Relaxed crystal structures

SrCu2P2 (I4/mmm), relaxed in r2SCAN:
{"group": "I4/mmm", "cell": {"a": 4.129, "c": 9.752}, "sites": [["Sr", "2a", 0, 0, 0], ["Cu", "4d", 0, 0.5, 0.25], ["P", "4e", 0, 0, 0.3775]]}

HfP (P63/mmc), relaxed in r2SCAN:
{"group": "P6_3/mmc", "cell": {"a": 3.665, "c": 12.348}, "sites": [["Hf", "4f", "1/3", "2/3", 0.1162], ["P", "2a", 0, 0, 0], ["P", "2d", "1/3", "2/3", 0.75]]}

NaCu2P2 (I4/mmm), relaxed in r2SCAN:
{"group": "I4/mmm", "cell": {"a": 3.963, "c": 9.488}, "sites": [["Na", "2a", 0, 0, 0], ["Cu", "4d", 0, 0.5, 0.25], ["P", "4e", 0, 0, 0.3845]]}

YbCu2P2 (I4/mmm), relaxed in r2SCAN:
{"group": "I4/mmm", "cell": {"a": 3.867, "c": 10.147}, "sites": [["Yb", "2a", 0, 0, 0], ["Cu", "4d", 0, 0.5, 0.25], ["P", "4e", 0, 0, 0.3828]]}

ScHfP2 (R-3m), relaxed in r2SCAN:
{"group": "R-3m", "cell": {"a": 3.715, "c": 18.302}, "sites": [["Hf", "3a", 0, 0, 0], ["Sc", "3b", 0, 0, 0.5], ["P", "6c", 0, 0, 0.2509]]}

SrCu4P3 (P4/mmm), relaxed in r2SCAN:
{"group": "P4/mmm", "cell": {"a": 4.068, "c": 7.412}, "sites": [["Sr", "1a", 0, 0, 0], ["Cu", "4i", 0, 0.5, 0.3275], ["P", "2h", 0.5, 0.5, 0.1553], ["P", "1b", 0, 0, 0.5]]}

SrCuP (P63/mmc), relaxed in r2SCAN:
{"group": "P6_3/mmc", "cell": {"a": 4.104, "c": 8.514}, "sites": [["Sr", "2a", 0, 0, 0], ["Cu", "2c", "1/3", "2/3", 0.25], ["P", "2d", "1/3", "2/3", 0.75]]}
